Relaxed structures: Im-3m Li(110) on R-3m B(10-11)

10 cells of Li(110) on 4 of B(10-11), with [1-10] along [1-210]; the film is strained by +1.4% and −0.3% in the plane and −0.7% along its normal. The learned potential PET-MAD placed the film on the substrate, for up to three pairs of terminations. DFT then relaxed up to 6 Å on each side of the interface, with the rest of the substrate held and the rest of the film rigid, and the same atoms of each slab alone.

The interface (B192Li50), relaxed in r2SCAN+rVV10:
242
Lattice="4.896 0 0 0 17.6101 0 0 0 38.4" pbc="T T F"
B 2.449 1.077 7.141
B 0.001 5.48 7.141
B 2.449 9.882 7.141
B 0.001 14.285 7.141
B 2.45 2.673 7.189
B 0.002 7.075 7.189
B 2.45 11.478 7.189
B 0.002 15.88 7.189
B 0.896 1.88 7.577
B 3.997 1.881 7.578
B 1.549 6.283 7.578
B 3.344 6.282 7.577
B 0.896 10.685 7.577
B 3.997 10.686 7.578
B 1.549 15.088 7.578
B 3.344 15.087 7.577
B 1.558 0.407 8.436
B 3.336 0.406 8.437
B 0.888 4.809 8.437
B 4.006 4.809 8.436
B 1.558 9.212 8.436
B 3.336 9.211 8.437
B 0.888 13.614 8.437
B 4.006 13.614 8.436
B 1.574 3.313 8.502
B 3.324 3.313 8.503
B 0.876 7.715 8.503
B 4.022 7.715 8.502
B 1.574 12.118 8.502
B 3.324 12.118 8.503
B 0.876 16.52 8.503
B 4.022 16.52 8.502
B 1.007 1.838 9.368
B 3.891 1.838 9.368
B 1.443 6.241 9.368
B 3.455 6.24 9.368
B 1.007 10.643 9.368
B 3.891 10.643 9.368
B 1.443 15.046 9.368
B 3.455 15.045 9.368
B 2.448 0.91 9.852
B 2.448 2.693 9.939
B 0 5.313 9.852
B 0 7.095 9.939
B 2.448 9.715 9.852
B 2.448 11.498 9.939
B 0 14.118 9.852
B 0 15.9 9.939
B 0.001 2.365 10.975
B 2.449 6.767 10.975
B 0.001 11.17 10.975
B 2.449 15.572 10.975
B 0 4.169 11.068
B 2.448 8.572 11.068
B 0 12.974 11.068
B 2.448 17.377 11.068
B 1.443 3.222 11.551
B 3.453 3.222 11.551
B 1.005 7.624 11.551
B 3.891 7.624 11.551
B 1.443 12.027 11.551
B 3.453 12.027 11.551
B 1.005 16.429 11.551
B 3.891 16.429 11.551
B 0.871 1.752 12.398
B 4.025 1.752 12.398
B 1.577 6.155 12.398
B 3.319 6.155 12.398
B 0.871 10.557 12.398
B 4.025 10.557 12.398
B 1.577 14.96 12.398
B 3.319 14.96 12.398
B 1.577 0.247 12.478
B 3.319 0.247 12.478
B 0.871 4.649 12.478
B 4.025 4.649 12.478
B 1.577 9.052 12.478
B 3.319 9.052 12.478
B 0.871 13.454 12.478
B 4.025 13.454 12.478
B 1.443 3.18 13.325
B 3.453 3.18 13.325
B 1.005 7.582 13.325
B 3.891 7.582 13.325
B 1.443 11.985 13.325
B 3.453 11.985 13.325
B 1.005 16.387 13.325
B 3.891 16.387 13.325
B 0 2.237 13.827
B 2.448 6.639 13.827
B 0 11.042 13.827
B 2.448 15.444 13.827
B 0 4.024 13.918
B 2.448 8.427 13.918
B 0 12.829 13.918
B 2.448 17.232 13.918
B 2.448 3.739 14.973
B 0 8.141 14.973
B 2.448 12.544 14.973
B 0 16.946 14.973
B 0 1.123 15.065
B 2.448 5.526 15.065
B 0 9.928 15.065
B 2.448 14.331 15.065
B 1.443 0.18 15.567
B 3.453 0.18 15.567
B 1.005 4.583 15.567
B 3.891 4.583 15.567
B 1.443 8.985 15.567
B 3.453 8.985 15.567
B 1.005 13.388 15.567
B 3.891 13.388 15.567
B 1.577 3.114 16.414
B 3.319 3.114 16.414
B 0.871 7.516 16.414
B 4.025 7.516 16.414
B 1.577 11.919 16.414
B 3.319 11.919 16.414
B 0.871 16.321 16.414
B 4.025 16.321 16.414
B 0.871 1.608 16.494
B 4.025 1.608 16.494
B 1.577 6.01 16.494
B 3.319 6.01 16.494
B 0.871 10.413 16.494
B 4.025 10.413 16.494
B 1.577 14.815 16.494
B 3.319 14.815 16.494
B 1.443 0.139 17.34
B 3.453 0.139 17.34
B 1.005 4.541 17.34
B 3.891 4.541 17.34
B 1.443 8.944 17.34
B 3.453 8.944 17.34
B 1.005 13.346 17.34
B 3.891 13.346 17.34
B 2.447 3.604 17.839
B 4.893 8.002 17.84
B 2.449 12.409 17.839
B 0.003 16.808 17.84
B 0 0.984 17.93
B 2.449 5.386 17.936
B 0 9.789 17.93
B 2.447 14.191 17.937
B 2.453 0.704 18.984
B 0.006 5.097 19.014
B 2.443 9.509 18.984
B 4.89 13.902 19.015
B 2.451 2.499 19.076
B 4.883 6.891 19.078
B 2.444 11.304 19.076
B 0.011 15.696 19.078
B 3.897 1.546 19.529
B 0.999 10.351 19.529
B 1.025 1.543 19.573
B 3.458 5.925 19.566
B 1.428 5.955 19.578
B 3.87 10.348 19.573
B 1.438 14.73 19.566
B 3.467 14.759 19.578
B 3.334 0.089 20.432
B 1.562 8.894 20.432
B 1.606 0.08 20.45
B 1.589 2.981 20.526
B 3.34 2.974 20.503
B 0.872 4.504 20.496
B 4.044 4.485 20.483
B 0.851 7.39 20.506
B 4 7.369 20.509
B 3.29 8.885 20.45
B 1.555 11.778 20.503
B 3.306 11.786 20.526
B 0.851 13.29 20.484
B 4.023 13.309 20.496
B 0.894 16.174 20.51
B 4.044 16.195 20.507
B 0.966 1.505 21.349
B 3.968 1.509 21.271
B 3.391 5.895 21.331
B 1.485 5.974 21.348
B 0.927 10.313 21.271
B 3.928 10.31 21.349
B 1.504 14.7 21.332
B 3.41 14.779 21.348
B 2.49 0.66 21.88
B 2.488 2.352 21.94
B 2.405 9.465 21.88
B 2.407 11.156 21.94
B 0.001 5.089 21.986
B 4.863 6.794 21.968
B 4.894 13.894 21.986
B 0.032 15.6 21.969
Li 2.074 4.316 22.506
Li 2.819 13.121 22.506
Li 2.867 7.518 22.561
Li 2.029 16.325 22.557
Li 4.585 3.01 22.675
Li 0.426 8.786 22.713
Li 0.308 11.816 22.673
Li 4.47 17.593 22.715
Li 1.843 1.387 23.756
Li 3.059 10.192 23.752
Li 0.862 6.402 24.041
Li 4.026 15.207 24.038
Li 3.868 4.778 24.477
Li 1.02 13.584 24.475
Li 1.409 3.442 25.09
Li 3.542 8.009 25.08
Li 3.479 12.245 25.091
Li 1.345 16.81 25.075
Li 3.984 1.339 25.231
Li 0.913 10.143 25.226
Li 1.201 1.311 27.345
Li 3.649 3.072 27.345
Li 1.201 4.833 27.345
Li 3.649 6.594 27.345
Li 1.201 8.355 27.345
Li 3.649 10.116 27.345
Li 1.201 11.877 27.345
Li 3.649 13.638 27.345
Li 1.201 15.399 27.345
Li 3.649 17.16 27.345
Li 3.646 1.314 29.748
Li 1.198 3.075 29.748
Li 3.646 4.836 29.748
Li 1.198 6.597 29.748
Li 3.646 8.358 29.748
Li 1.198 10.119 29.748
Li 3.646 11.88 29.748
Li 1.198 13.641 29.748
Li 3.646 15.402 29.748
Li 1.198 17.163 29.748
Li 1.19 1.316 32.098
Li 3.638 3.077 32.098
Li 1.19 4.838 32.098
Li 3.638 6.599 32.098
Li 1.19 8.36 32.098
Li 3.638 10.121 32.098
Li 1.19 11.882 32.098
Li 3.638 13.643 32.098
Li 1.19 15.404 32.098
Li 3.638 17.165 32.098

The strained slab of Im-3m Li(110) alone (Li50), relaxed in r2SCAN+rVV10:
50
Lattice="4.896 0 0 0 17.6101 0 0 0 23.04" pbc="T T F"
Li 0.913 1.215 6.77
Li 3.361 2.976 6.77
Li 0.913 4.737 6.77
Li 3.361 6.498 6.77
Li 0.913 8.259 6.77
Li 3.361 10.02 6.77
Li 0.913 11.781 6.77
Li 3.361 13.542 6.77
Li 0.913 15.303 6.77
Li 3.361 17.064 6.77
Li 3.37 1.213 9.118
Li 0.922 2.974 9.118
Li 3.37 4.735 9.118
Li 0.922 6.496 9.118
Li 3.37 8.257 9.118
Li 0.922 10.018 9.118
Li 3.37 11.779 9.118
Li 0.922 13.54 9.118
Li 3.37 15.301 9.118
Li 0.922 17.062 9.118
Li 0.926 1.209 11.517
Li 3.374 2.97 11.517
Li 0.926 4.731 11.517
Li 3.374 6.492 11.517
Li 0.926 8.254 11.517
Li 3.374 10.014 11.517
Li 0.926 11.775 11.517
Li 3.374 13.537 11.517
Li 0.926 15.297 11.517
Li 3.374 17.058 11.517
Li 3.371 1.212 13.92
Li 0.923 2.973 13.92
Li 3.371 4.734 13.92
Li 0.923 6.495 13.92
Li 3.371 8.256 13.92
Li 0.923 10.017 13.92
Li 3.371 11.778 13.92
Li 0.923 13.539 13.92
Li 3.371 15.3 13.92
Li 0.923 17.061 13.92
Li 0.915 1.214 16.27
Li 3.363 2.975 16.27
Li 0.915 4.736 16.27
Li 3.363 6.497 16.27
Li 0.915 8.258 16.27
Li 3.363 10.019 16.27
Li 0.915 11.78 16.27
Li 3.363 13.541 16.27
Li 0.915 15.303 16.27
Li 3.363 17.064 16.27
